Relaxed point defects in Cu2Zn2Ge3I12 (P-1)

Each is one defect in a periodic cell, named by the atoms that it adds and removes. Nearby atoms may have rearranged, and its site needn't be the most stable one. Unless it was free, the lattice is the bulk crystal's, which may come from another functional.

Ga in place of one Ge atom (Cu8GaGe11I48Zn8, charge -1), relaxed in r2SCAN+rVV10:
76
Lattice="-9.5329 8.3338 0.1036 1.4797 1.9052 13.9431 12.6794 8.2992 -0.0583" pbc="T T T"
Cu 1.817 4.066 0.751
Cu 2.559 8.11 0.798
Cu 3.387 12.38 0.788
Zn 5.834 5.455 0.873
Zn 9.786 6.694 0.914
Cu -8.547 8.128 0.878
Zn -5.27 5.472 0.953
Zn -1.325 6.711 0.999
I -6.875 10.011 1.743
I 4.234 9.996 1.664
I 8.214 11.383 1.695
I 3.424 5.846 1.817
I 7.418 7.306 1.816
I 11.363 8.609 1.796
I -2.887 11.4 1.768
I 4.998 14.165 1.828
I -0.517 4.373 1.862
I -3.697 7.32 1.912
I 0.249 8.634 1.868
I 1.057 12.696 1.899
I 4.326 3.362 5.125
I 5.156 7.788 5.149
I 0.354 2.136 5.198
I 0.964 6.295 5.183
I 9.075 9.082 5.175
I 1.9 10.432 5.225
I 5.866 11.852 5.203
I -2.902 4.888 5.256
I -6.027 7.655 5.281
I -2.073 9.058 5.271
I -1.296 13.208 5.265
I 2.685 14.599 5.255
Ga 3.51 5.802 6.945
Ge 7.419 7.167 6.942
Ge 11.441 8.566 6.941
Ge 8.257 11.337 6.945
Ge -0.4 4.437 6.997
Ge -3.634 7.205 7.003
Ge 0.36 8.546 7.01
Ge 4.281 9.918 6.978
Ge -2.874 11.384 7.037
Ge 1.118 12.728 7.046
Ge 5.074 14.118 6.986
Ge -6.8 10.028 7.052
I 6.673 9.448 8.732
I 10.621 10.821 8.703
I 7.475 13.639 8.735
I 1.867 3.848 8.771
I 6.043 5.319 8.755
I -1.229 6.712 8.794
I 2.683 8.222 8.798
I -4.412 9.491 8.806
I -0.44 10.881 8.78
I 3.506 12.289 8.76
I 0.364 15.044 8.796
I 4.292 16.388 8.778
I 3.567 5.832 12.066
I 4.375 9.914 12.112
I 8.325 11.214 12.082
I 5.143 14.157 12.11
I -0.378 4.368 12.157
I 7.519 7.137 12.217
I 11.502 8.526 12.238
I -6.73 9.921 12.195
I -2.779 11.221 12.181
I 1.202 12.69 12.172
I -3.589 7.154 12.295
I 0.396 8.546 12.323
Zn 5.952 11.826 12.99
Zn 9.897 13.065 13.039
Cu 13.177 10.409 13.108
Zn -5.156 11.841 13.069
Zn -1.206 13.083 13.113
Cu 1.241 6.154 13.184
Cu 2.071 10.43 13.187
Cu 2.812 14.472 13.217

Ga in place of one Ge atom (Cu8GaGe11I48Zn8, charge +1), relaxed in r2SCAN+rVV10:
76
Lattice="-9.5329 8.3338 0.1036 1.4797 1.9052 13.9431 12.6794 8.2992 -0.0583" pbc="T T T"
Cu 1.814 4.065 0.769
Cu 2.557 8.106 0.802
Cu 3.387 12.384 0.801
Zn 5.837 5.453 0.868
Zn 9.781 6.699 0.917
Cu -8.55 8.128 0.888
Zn -5.273 5.474 0.951
Zn -1.328 6.717 1.02
I -6.868 10.012 1.733
I 4.235 9.993 1.655
I 8.215 11.386 1.689
I 3.426 5.844 1.815
I 7.406 7.308 1.827
I 11.363 8.613 1.801
I -2.896 11.399 1.775
I 5.001 14.169 1.848
I -0.515 4.375 1.882
I -3.708 7.327 1.923
I 0.256 8.633 1.879
I 1.053 12.698 1.898
I 1.11 6.295 5.25
I 5.064 7.653 5.207
I 9.087 9.064 5.179
I 1.91 10.434 5.247
I 5.862 11.84 5.208
I 0.477 2.107 5.29
I 4.199 3.39 5.274
I -2.831 4.915 5.257
I -6.084 7.84 5.348
I -2.043 9.074 5.278
I -1.309 13.184 5.278
I 2.666 14.574 5.26
Ge 11.393 8.544 6.919
Ge -0.482 4.45 7.003
Ge 3.513 5.86 6.961
Ge -3.601 7.167 7.025
Ge 7.477 7.18 6.954
Ge 0.337 8.592 6.985
Ge 4.301 9.964 6.98
Ge 8.266 11.329 6.979
Ge -2.786 11.377 7.039
Ge 1.132 12.737 7.011
Ge 5.072 14.074 6.972
Ga -6.808 9.985 7.058
I 2.003 3.797 8.663
I 5.934 5.352 8.692
I 2.727 8.066 8.748
I -4.551 9.522 8.709
I 6.702 9.474 8.707
I 10.651 10.848 8.69
I 3.541 12.286 8.743
I 7.484 13.624 8.714
I 4.402 16.527 8.682
I -1.265 6.706 8.783
I -0.482 10.865 8.777
I 0.37 15.068 8.8
I -0.364 4.37 12.144
I 3.562 5.831 12.078
I 4.371 9.909 12.107
I 8.325 11.218 12.071
I 5.143 14.169 12.11
I 7.517 7.134 12.21
I 11.502 8.531 12.237
I -6.727 9.912 12.207
I -2.781 11.223 12.151
I 1.201 12.689 12.177
I -3.588 7.156 12.291
I 0.383 8.544 12.342
Zn 5.95 11.828 12.977
Zn 9.9 13.066 13.028
Cu 13.177 10.409 13.106
Zn -5.151 11.838 13.063
Zn -1.211 13.082 13.113
Cu 1.239 6.156 13.199
Cu 2.071 10.428 13.189
Cu 2.813 14.475 13.218

Ga in place of one Ge atom (Cu8GaGe11I48Zn8, atomic moments summing to 0.7 μB), relaxed in r2SCAN+rVV10:
76
Lattice="-9.5329 8.3338 0.1036 1.4797 1.9052 13.9431 12.6794 8.2992 -0.0583" pbc="T T T"
Cu 1.813 4.063 0.766
Cu 2.559 8.11 0.797
Cu 3.386 12.378 0.793
Zn 5.836 5.453 0.871
Zn 9.78 6.695 0.916
Cu -8.55 8.127 0.88
Zn -5.271 5.471 0.953
Zn -1.326 6.713 0.998
I -6.873 10.009 1.745
I 4.235 9.991 1.665
I 8.216 11.383 1.694
I 3.425 5.848 1.806
I 7.407 7.305 1.823
I 11.357 8.61 1.798
I -2.889 11.4 1.773
I 4.998 14.165 1.831
I -0.518 4.379 1.873
I -3.698 7.322 1.908
I 0.254 8.627 1.877
I 1.053 12.696 1.898
I 0.329 2.118 5.212
I 4.294 3.5 5.18
I 1.107 6.275 5.234
I 5.098 7.669 5.21
I 9.028 9.033 5.197
I 1.911 10.44 5.236
I 5.863 11.817 5.204
I -2.856 4.884 5.256
I -6.03 7.697 5.281
I -2.067 9.077 5.263
I -1.294 13.231 5.29
I 2.673 14.589 5.256
Ga 7.468 7.18 6.94
Ge 11.425 8.552 6.929
Ge -0.447 4.416 7.004
Ge 3.512 5.802 6.958
Ge -3.636 7.194 7.026
Ge 0.329 8.577 7.007
Ge 4.301 9.952 6.978
Ge 8.257 11.327 6.961
Ge -2.841 11.366 7.037
Ge 1.116 12.739 7.024
Ge 5.073 14.113 6.982
Ge -6.812 9.975 7.058
I 1.955 3.94 8.732
I 5.929 5.347 8.691
I 6.692 9.442 8.71
I 10.655 10.841 8.702
I 7.48 13.638 8.729
I -1.242 6.709 8.783
I 2.72 8.096 8.751
I -4.412 9.49 8.797
I -0.449 10.859 8.78
I 3.52 12.253 8.755
I 0.304 15.033 8.788
I 4.283 16.413 8.772
I 3.571 5.837 12.085
I 4.373 9.908 12.106
I 8.325 11.214 12.082
I 5.145 14.155 12.111
I -0.371 4.369 12.156
I 7.52 7.136 12.214
I 11.501 8.524 12.239
I -6.735 9.927 12.19
I -2.781 11.233 12.157
I 1.202 12.689 12.176
I -3.59 7.153 12.295
I 0.394 8.544 12.321
Zn 5.952 11.823 12.989
Zn 9.899 13.066 13.035
Cu 13.174 10.407 13.109
Zn -5.153 11.839 13.069
Zn -1.208 13.083 13.115
Cu 1.239 6.156 13.189
Cu 2.07 10.428 13.189
Cu 2.813 14.472 13.216
